Relaxed structures from a DFT study of these cases:
- HfCl4 adsorbed on a full inhibitor layer of 1,3-diisopropylimidazol-2-ylidene (bound by IiPr + H* → C9H17N2*; 0.7 per nm²) on amorphous SiO2 with 4.1 OH per nm²
- the reaction O-H* + HfCl4 → O-HfCl3* + HCl at a full inhibitor layer of 1,3-diisopropylimidazol-2-ylidene (bound by IiPr + H* → C9H17N2*; 0.7 per nm²) on amorphous SiO2 with 4.1 OH per nm²

They can include metastable forms and reference structures, such as a clean host or a free molecule. Learned potentials proposed many of the starting structures, and made any amorphous part.

A slab (C9Cl4H28HfN2O60Si29), relaxed in r2SCAN+rVV10 with the first 34 atoms held:
133
Lattice="12.0481 0 0 -0.1842 12.0409 0 0 0 27.5" pbc="T T F"
H 6.495 8.504 6
H 1.397 2.37 6.221
H 5.891 4.253 6.189
H 11.44 11.547 6.235
O 0.269 11.591 6.618
O 0.771 2.226 6.933
O 8.161 3.645 7.092
H 10.633 4.226 7.212
Si 6.606 3.958 7.436
Si 6.571 8.685 7.449
Si 0.771 0.764 7.654
O 7.192 10.182 7.743
H 2.94 4.14 7.884
Si 9.444 3.98 8.027
O 5.941 2.668 8.148
O 7.549 7.546 8.092
O 5.076 8.57 8.086
O 2.237 0.405 8.21
O 6.488 5.182 8.481
O 9.145 0.083 8.704
O 11.695 0.874 8.784
O 9.067 5.368 8.81
O 3.884 10.753 8.875
O 9.703 2.679 8.951
Si 7.654 6.183 8.968
Si 7.948 10.878 9
Si 3.326 0.06 9.347
Si 10.2 1.178 9.301
Si 4.285 9.267 9.312
O 8.806 9.659 9.647
O 2.968 8.441 9.835
O 6.863 11.426 10.101
O 5.329 9.28 10.562
O 2.308 11.819 10.685
Si 3.001 4.289 9.331
O 2.997 5.884 9.462
O 4.477 1.163 9.665
Si 5.369 2.519 9.683
O 4.373 3.744 9.99
O 1.787 3.585 10.15
O 7.315 6.436 10.53
Si 2.844 7.02 10.569
O 10.302 1.062 10.903
O 6.496 2.644 10.876
Si 9.22 9.474 11.203
O 1.397 6.811 11.266
O 10.726 9.965 11.421
O 11.713 3.206 11.566
O 4.134 7.018 11.57
Si 1.276 3.3 11.666
O 9.001 7.969 11.727
Si 7.106 11.461 11.706
O 9.031 3.153 11.793
Si 10.428 2.307 11.942
Si 4.948 8.4 11.903
Si 7.649 7.102 11.957
Si 2.008 0.295 12.135
O 7.881 0.852 12.098
Si 7.596 2.433 12.068
O 8.227 10.383 12.091
O 1.981 1.931 12.226
O 0.314 11.833 12.314
O 6.394 8.003 12.494
O 1.63 4.586 12.621
Si 1.114 6.137 12.717
Si 11.476 10.557 12.722
O 5.862 11.2 12.71
O 3.922 9.234 12.829
O 7.923 6.045 13.141
O 0.378 9.343 13.198
O 11.639 6.224 13.268
O 2.736 11.613 13.272
O 10.663 1.752 13.426
O 7.245 2.758 13.641
O 1.926 7.135 13.733
O 10.403 11.117 13.807
Si 3.333 10.255 13.941
H 4.261 5.423 14.034
H 3.995 3.682 14.085
Si 1.148 8.463 14.321
Si 5.94 11.211 14.356
Si 10.346 0.555 14.477
C 4.155 4.566 14.703
Si 8.17 6.38 14.728
O 8.771 0.744 14.834
H 7.615 4.256 14.814
H 8.014 10.555 14.846
O 6.217 0.681 14.867
Si 7.456 1.713 14.939
Si 11.244 6.544 14.85
O 9.679 6.893 14.91
O 2.277 9.467 14.894
O 7.111 10.222 14.917
O 4.554 10.626 14.917
H 2.059 4.873 15.068
H 7.169 8.377 15.152
H 5.077 4.421 15.27
O 7.103 7.422 15.329
O 0.027 7.882 15.32
O 7.924 4.927 15.452
C 2.972 4.714 15.64
O 11.325 0.57 15.745
O 11.762 5.334 15.752
H 5.006 6.763 15.833
H 2.582 2.629 15.864
H 11.196 4.652 16.176
O 7.41 2.55 16.272
H 11.182 1.298 16.373
C 4.123 6.806 16.449
C 2.767 3.485 16.515
N 3.116 5.93 16.478
H 5.354 9.047 16.733
Cl 10.359 3.122 17.102
H 3.65 3.284 17.122
H 1.899 3.596 17.165
C 2.221 6.33 17.444
N 3.898 7.751 17.362
H 3.304 10.346 17.405
Hf 7.997 3.911 17.607
H 1.3 5.805 17.616
C 4.848 8.846 17.677
Cl 5.785 4.724 18.035
C 2.713 7.468 18
Cl 8.999 6.051 18.087
C 4.092 10.088 18.111
H 4.791 10.923 18.164
H 6.418 7.508 18.354
C 5.861 8.374 18.708
H 2.309 8.098 18.77
H 6.567 9.181 18.909
H 3.66 9.964 19.106
Cl 8.062 2.665 19.587
H 5.365 8.111 19.645

A slab (C9Cl4H28HfN2O60Si29), relaxed in r2SCAN+rVV10 with the first 34 atoms held:
133
Lattice="12.0481 0 0 -0.1842 12.0409 0 0 0 27.5" pbc="T T F"
H 6.495 8.504 6
H 1.397 2.37 6.221
H 5.891 4.253 6.189
H 11.44 11.547 6.235
O 0.269 11.591 6.618
O 0.771 2.226 6.933
O 8.161 3.645 7.092
H 10.633 4.226 7.212
Si 6.606 3.958 7.436
Si 6.571 8.685 7.449
Si 0.771 0.764 7.654
O 7.192 10.182 7.743
H 2.94 4.14 7.884
Si 9.444 3.98 8.027
O 5.941 2.668 8.148
O 7.549 7.546 8.092
O 5.076 8.57 8.086
O 2.237 0.405 8.21
O 6.488 5.182 8.481
O 9.145 0.083 8.704
O 11.695 0.874 8.784
O 9.067 5.368 8.81
O 3.884 10.753 8.875
O 9.703 2.679 8.951
Si 7.654 6.183 8.968
Si 7.948 10.878 9
Si 3.326 0.06 9.347
Si 10.2 1.178 9.301
Si 4.285 9.267 9.312
O 8.806 9.659 9.647
O 2.968 8.441 9.835
O 6.863 11.426 10.101
O 5.329 9.28 10.562
O 2.308 11.819 10.685
Si 3.008 4.295 9.329
O 3.015 5.891 9.451
O 4.475 1.163 9.662
Si 5.364 2.518 9.674
O 4.376 3.745 9.99
O 1.795 3.6 10.151
O 7.327 6.424 10.537
Si 2.846 7.018 10.563
O 6.507 2.633 10.845
O 10.308 1.074 10.903
O 1.394 6.8 11.245
Si 9.2 9.461 11.211
O 10.695 9.981 11.445
O 11.715 3.231 11.54
O 4.13 7.018 11.571
Si 1.279 3.315 11.664
O 8.991 7.959 11.742
Si 7.104 11.475 11.7
O 9.031 3.164 11.783
Si 10.435 2.333 11.927
Si 4.957 8.392 11.903
Si 7.596 2.443 12.039
Si 7.655 7.062 11.985
Si 2 0.301 12.131
O 7.902 0.859 12.096
O 8.197 10.371 12.098
O 1.973 1.937 12.22
O 0.302 11.849 12.315
O 6.396 7.981 12.496
O 1.629 4.595 12.628
Si 1.108 6.149 12.707
Si 11.443 10.592 12.738
O 5.846 11.246 12.692
O 3.944 9.239 12.835
O 7.919 6.001 13.165
O 0.339 9.383 13.235
O 11.635 6.24 13.251
O 2.731 11.615 13.266
O 10.692 1.798 13.416
O 7.173 2.778 13.583
O 1.916 7.168 13.704
O 10.359 11.183 13.807
Si 3.338 10.26 13.935
H 4.149 3.935 14.034
H 4.307 5.689 14.007
Si 1.137 8.481 14.319
Si 5.942 11.218 14.334
Si 10.342 0.628 14.479
H 8.023 10.41 14.561
C 4.268 4.817 14.664
Si 7.415 1.777 14.848
Si 8.178 6.302 14.769
Si 11.22 6.567 14.829
O 6.232 0.683 14.874
O 8.782 0.907 14.862
O 9.669 6.95 14.864
O 2.28 9.475 14.887
O 7.123 10.228 14.858
O 4.558 10.649 14.913
H 2.163 4.977 15.071
H 7.141 8.308 15.073
H 5.215 4.723 15.201
O 7.09 7.374 15.326
O 0.032 7.881 15.323
C 3.096 4.881 15.624
O 8.09 4.975 15.643
O 11.319 0.62 15.749
O 11.734 5.353 15.736
H 2.858 2.773 15.859
H 5.061 6.987 15.887
H 11.175 4.648 16.124
O 7.227 2.581 16.267
H 11.181 1.336 16.389
C 2.997 3.642 16.504
N 3.172 6.103 16.461
C 4.156 7.005 16.473
H 5.348 9.241 16.84
H 7.08 1.994 17.038
Cl 10.319 3.16 17.146
H 3.904 3.508 17.093
H 2.139 3.695 17.175
H 3.213 10.502 17.329
C 2.234 6.466 17.402
N 3.875 7.93 17.391
Hf 8.102 4.312 17.514
H 1.32 5.914 17.533
C 4.775 9.052 17.748
C 2.678 7.608 17.988
Cl 5.911 5.096 18.07
C 3.959 10.286 18.093
H 4.63 11.141 18.171
Cl 9.225 6.11 18.539
H 6.338 7.793 18.572
H 2.23 8.219 18.75
C 5.718 8.638 18.867
Cl 7.715 2.475 19.116
H 6.368 9.479 19.114
H 3.463 10.175 19.059
H 5.159 8.364 19.764

A slab (C9H28N2O60Si29), relaxed in r2SCAN+rVV10 with the first 34 atoms held:
128
Lattice="12.0481 0 0 -0.1842 12.0409 0 0 0 27.5" pbc="T T F"
H 6.495 8.504 6
H 1.397 2.37 6.221
H 5.891 4.253 6.189
H 11.44 11.547 6.235
O 0.269 11.591 6.618
O 0.771 2.226 6.933
O 8.161 3.645 7.092
H 10.633 4.226 7.212
Si 6.606 3.958 7.436
Si 6.571 8.685 7.449
Si 0.771 0.764 7.654
O 7.192 10.182 7.743
H 2.94 4.14 7.884
Si 9.444 3.98 8.027
O 5.941 2.668 8.148
O 7.549 7.546 8.092
O 5.076 8.57 8.086
O 2.237 0.405 8.21
O 6.488 5.182 8.481
O 9.145 0.083 8.704
O 11.695 0.874 8.784
O 9.067 5.368 8.81
O 3.884 10.753 8.875
O 9.703 2.679 8.951
Si 7.654 6.183 8.968
Si 7.948 10.878 9
Si 3.326 0.06 9.347
Si 10.2 1.178 9.301
Si 4.285 9.267 9.312
O 8.806 9.659 9.647
O 2.968 8.441 9.835
O 6.863 11.426 10.101
O 5.329 9.28 10.562
O 2.308 11.819 10.685
Si 3.018 4.295 9.331
O 3.018 5.89 9.473
O 4.469 1.164 9.661
Si 5.367 2.512 9.667
O 4.383 3.742 9.993
O 1.806 3.593 10.151
O 7.303 6.425 10.528
Si 2.848 7.025 10.577
O 6.532 2.616 10.8
O 10.362 1.093 10.899
Si 9.181 9.459 11.22
O 1.401 6.801 11.276
O 11.727 3.274 11.546
O 10.666 9.987 11.507
O 4.124 7.04 11.594
Si 1.289 3.316 11.661
O 8.993 7.944 11.705
Si 7.114 11.497 11.707
O 9.049 3.184 11.761
Si 10.45 2.359 11.914
Si 4.976 8.402 11.914
O 8.001 0.86 11.999
Si 7.623 2.428 11.989
Si 7.66 7.05 11.972
Si 1.993 0.291 12.13
O 8.156 10.343 12.11
O 1.957 1.928 12.224
O 0.311 11.809 12.333
O 6.409 7.976 12.503
O 1.671 4.584 12.636
Si 1.145 6.135 12.737
O 5.875 11.385 12.75
Si 11.435 10.58 12.793
O 4.005 9.272 12.87
O 7.929 5.979 13.129
O 11.691 6.187 13.323
O 0.303 9.35 13.309
O 2.729 11.62 13.268
O 10.718 1.818 13.403
O 7.121 2.731 13.489
H 4.423 3.486 13.561
H 4.256 5.245 13.588
O 1.964 7.158 13.725
O 10.402 11.211 13.891
Si 3.365 10.289 13.952
C 4.47 4.368 14.2
Si 1.167 8.456 14.35
Si 5.943 11.342 14.402
Si 10.3 0.678 14.47
H 5.491 4.429 14.579
H 7.979 10.424 14.625
Si 8.294 6.275 14.723
O 9.656 7.216 14.662
O 8.737 0.917 14.782
Si 11.143 6.627 14.828
Si 7.414 1.894 14.881
H 2.467 4.073 14.912
O 2.307 9.472 14.891
O 7.07 10.281 14.912
O 4.542 10.749 14.945
O 6.227 0.784 15.006
H 7.061 8.139 15.032
C 3.469 4.205 15.326
O 7.107 7.227 15.35
O 0.107 7.806 15.386
O 8.565 4.984 15.569
H 3.786 2.113 15.669
O 11.213 0.792 15.803
O 11.177 5.37 15.842
H 5.329 6.362 15.804
H 7.872 3.803 15.932
H 10.24 5.022 15.91
O 7.416 2.876 16.121
N 3.382 5.455 16.117
C 3.808 3.039 16.245
H 11.081 1.572 16.347
C 4.346 6.363 16.256
H 5.195 8.851 16.534
H 4.814 3.152 16.654
H 1.355 5.311 16.83
C 2.286 5.855 16.843
H 3.089 2.955 17.061
N 3.899 7.337 17.054
H 3.062 9.882 17.33
C 2.612 7.038 17.433
C 4.728 8.501 17.456
H 6.439 7.28 17.978
H 2.021 7.695 18.043
C 3.859 9.607 18.02
H 4.482 10.486 18.177
C 5.805 8.043 18.428
H 6.435 8.893 18.69
H 3.43 9.326 18.984
H 5.355 7.649 19.342

A slab (C9Cl4H28HfN2O60Si29), relaxed in r2SCAN+rVV10 with the first 34 atoms held:
133
Lattice="12.0481 0 0 -0.1842 12.0409 0 0 0 27.5" pbc="T T F"
H 6.495 8.504 6
H 1.397 2.37 6.221
H 5.891 4.253 6.189
H 11.44 11.547 6.235
O 0.269 11.591 6.618
O 0.771 2.226 6.933
O 8.161 3.645 7.092
H 10.633 4.226 7.212
Si 6.606 3.958 7.436
Si 6.571 8.685 7.449
Si 0.771 0.764 7.654
O 7.192 10.182 7.743
H 2.94 4.14 7.884
Si 9.444 3.98 8.027
O 5.941 2.668 8.148
O 7.549 7.546 8.092
O 5.076 8.57 8.086
O 2.237 0.405 8.21
O 6.488 5.182 8.481
O 9.145 0.083 8.704
O 11.695 0.874 8.784
O 9.067 5.368 8.81
O 3.884 10.753 8.875
O 9.703 2.679 8.951
Si 7.654 6.183 8.968
Si 7.948 10.878 9
Si 3.326 0.06 9.347
Si 10.2 1.178 9.301
Si 4.285 9.267 9.312
O 8.806 9.659 9.647
O 2.968 8.441 9.835
O 6.863 11.426 10.101
O 5.329 9.28 10.562
O 2.308 11.819 10.685
Si 3.002 4.288 9.331
O 2.978 5.883 9.471
O 4.47 1.167 9.663
Si 5.365 2.52 9.674
O 4.378 3.751 9.987
O 1.799 3.564 10.148
O 7.314 6.424 10.531
Si 2.838 7.022 10.577
O 6.512 2.64 10.834
O 10.338 1.085 10.902
Si 9.202 9.474 11.215
O 1.399 6.804 11.296
O 10.694 9.979 11.499
O 11.729 3.246 11.567
O 4.133 7.021 11.571
Si 1.295 3.294 11.667
O 8.998 7.962 11.711
Si 7.109 11.486 11.705
O 9.039 3.176 11.776
Si 10.44 2.345 11.924
Si 4.959 8.396 11.902
O 7.939 0.867 12.04
Si 7.604 2.442 12.028
Si 7.655 7.084 11.96
Si 2.007 0.276 12.141
O 8.195 10.373 12.102
O 1.966 1.911 12.233
O 0.325 11.792 12.351
O 6.403 7.998 12.484
O 1.695 4.567 12.622
Si 1.158 6.111 12.75
O 5.86 11.295 12.719
O 3.958 9.242 12.841
Si 11.456 10.554 12.801
O 7.928 6.046 13.153
O 11.699 6.116 13.343
O 0.303 9.316 13.322
O 2.743 11.601 13.276
O 10.687 1.795 13.413
O 7.165 2.761 13.557
O 1.959 7.129 13.749
H 4.354 3.683 13.751
H 4.37 5.446 13.806
O 10.42 11.185 13.898
Si 3.353 10.25 13.951
C 4.46 4.543 14.413
Si 1.164 8.432 14.381
Si 5.928 11.294 14.367
Si 10.29 0.645 14.471
Si 8.204 6.453 14.722
O 8.717 0.839 14.78
H 5.462 4.495 14.846
O 9.698 7.085 14.783
H 8.018 10.621 14.796
O 6.173 0.758 14.907
Si 7.398 1.819 14.89
Si 11.205 6.538 14.861
O 2.311 9.443 14.899
O 7.112 10.313 14.911
O 4.562 10.662 14.927
H 2.401 4.481 15.013
H 7.168 8.473 15.032
O 7.127 7.531 15.271
O 0.104 7.768 15.399
C 3.389 4.461 15.481
O 8.06 5.142 15.612
H 3.391 2.331 15.689
O 11.175 0.794 15.822
O 11.393 5.23 15.793
H 5.291 6.627 15.82
O 7.419 2.646 16.235
C 3.514 3.204 16.331
N 3.419 5.666 16.343
C 4.375 6.595 16.388
H 10.863 1.445 16.483
H 10.992 5.308 16.678
H 5.348 8.979 16.687
H 11.737 11.548 16.694
H 4.496 3.151 16.803
H 2.748 3.166 17.106
C 2.426 6.016 17.227
Hf 8.167 4.157 17.279
H 1.53 5.431 17.331
N 4.02 7.529 17.274
H 3.205 10.076 17.412
Cl 0.234 10.558 17.363
C 4.869 8.697 17.625
C 2.804 7.184 17.813
Cl 10 2.705 17.955
C 4.008 9.846 18.111
Cl 9.498 6.013 18.214
H 6.575 7.496 18.226
H 4.637 10.73 18.21
H 2.297 7.797 18.535
Cl 6.268 4.499 18.631
C 5.93 8.276 18.629
H 6.552 9.137 18.875
H 3.58 9.639 19.094
H 5.47 7.908 19.549

A slab (C9Cl3H27HfN2O60Si29), relaxed in r2SCAN+rVV10 with the first 34 atoms held:
131
Lattice="12.0481 0 0 -0.1842 12.0409 0 0 0 27.5" pbc="T T F"
H 6.495 8.504 6
H 1.397 2.37 6.221
H 5.891 4.253 6.189
H 11.44 11.547 6.235
O 0.269 11.591 6.618
O 0.771 2.226 6.933
O 8.161 3.645 7.092
H 10.633 4.226 7.212
Si 6.606 3.958 7.436
Si 6.571 8.685 7.449
Si 0.771 0.764 7.654
O 7.192 10.182 7.743
H 2.94 4.14 7.884
Si 9.444 3.98 8.027
O 5.941 2.668 8.148
O 7.549 7.546 8.092
O 5.076 8.57 8.086
O 2.237 0.405 8.21
O 6.488 5.182 8.481
O 9.145 0.083 8.704
O 11.695 0.874 8.784
O 9.067 5.368 8.81
O 3.884 10.753 8.875
O 9.703 2.679 8.951
Si 7.654 6.183 8.968
Si 7.948 10.878 9
Si 3.326 0.06 9.347
Si 10.2 1.178 9.301
Si 4.285 9.267 9.312
O 8.806 9.659 9.647
O 2.968 8.441 9.835
O 6.863 11.426 10.101
O 5.329 9.28 10.562
O 2.308 11.819 10.685
Si 3.003 4.289 9.332
O 2.977 5.884 9.477
O 4.471 1.167 9.663
Si 5.367 2.519 9.675
O 4.378 3.75 9.988
O 1.798 3.57 10.15
O 7.315 6.425 10.532
Si 2.836 7.024 10.58
O 6.511 2.639 10.84
O 10.338 1.079 10.901
Si 9.207 9.473 11.212
O 1.4 6.812 11.306
O 10.703 9.977 11.478
O 11.727 3.239 11.567
O 4.131 7.025 11.575
Si 1.291 3.297 11.667
O 9.004 7.961 11.708
Si 7.112 11.481 11.705
O 9.043 3.169 11.775
Si 10.441 2.333 11.931
Si 4.961 8.399 11.904
O 7.94 0.861 12.041
Si 7.609 2.437 12.031
Si 7.66 7.087 11.96
Si 2.01 0.284 12.139
O 8.198 10.368 12.1
O 1.974 1.919 12.232
O 0.329 11.8 12.344
O 6.404 7.998 12.484
O 1.682 4.572 12.627
O 5.864 11.287 12.721
Si 1.156 6.117 12.758
O 3.957 9.242 12.847
Si 11.459 10.558 12.781
O 7.937 6.052 13.156
O 0.324 9.319 13.283
O 2.753 11.613 13.273
O 10.691 1.782 13.416
O 11.7 6.14 13.362
O 7.182 2.751 13.563
H 4.416 3.685 13.564
H 4.317 5.44 13.696
O 1.965 7.134 13.757
Si 3.358 10.264 13.949
O 10.414 11.17 13.871
C 4.496 4.522 14.258
Si 1.169 8.447 14.36
Si 5.94 11.287 14.369
Si 10.321 0.627 14.488
H 5.517 4.522 14.645
Si 8.209 6.458 14.726
O 8.74 0.825 14.791
O 9.697 7.109 14.795
H 8.027 10.604 14.786
O 6.195 0.748 14.912
Si 7.427 1.805 14.894
H 2.475 4.299 14.944
Si 11.207 6.574 14.877
O 2.299 9.47 14.899
O 7.12 10.299 14.909
O 4.566 10.665 14.931
H 7.162 8.469 15.039
O 7.118 7.526 15.273
C 3.482 4.325 15.367
O 0.101 7.823 15.396
H 3.639 2.195 15.487
O 8.078 5.142 15.609
H 5.243 6.61 15.686
O 11.23 0.728 15.806
O 11.412 5.282 15.825
O 7.434 2.642 16.235
C 3.73 3.05 16.159
N 3.479 5.497 16.275
C 4.366 6.492 16.303
H 10.956 1.359 16.491
H 4.733 3.047 16.588
H 5.222 8.896 16.644
H 11.007 5.358 16.708
H 3.003 2.928 16.963
C 2.524 5.735 17.235
N 4.004 7.361 17.248
Hf 8.174 4.156 17.277
H 1.681 5.081 17.371
H 3.029 9.84 17.415
C 4.784 8.578 17.59
C 2.854 6.904 17.847
Cl 10.015 2.734 17.957
C 3.86 9.668 18.099
Cl 9.466 6.042 18.227
H 6.57 7.483 18.153
H 4.429 10.593 18.179
Cl 6.256 4.482 18.615
H 2.356 7.445 18.63
C 5.891 8.226 18.57
H 6.467 9.124 18.795
H 3.472 9.433 19.092
H 5.477 7.837 19.502
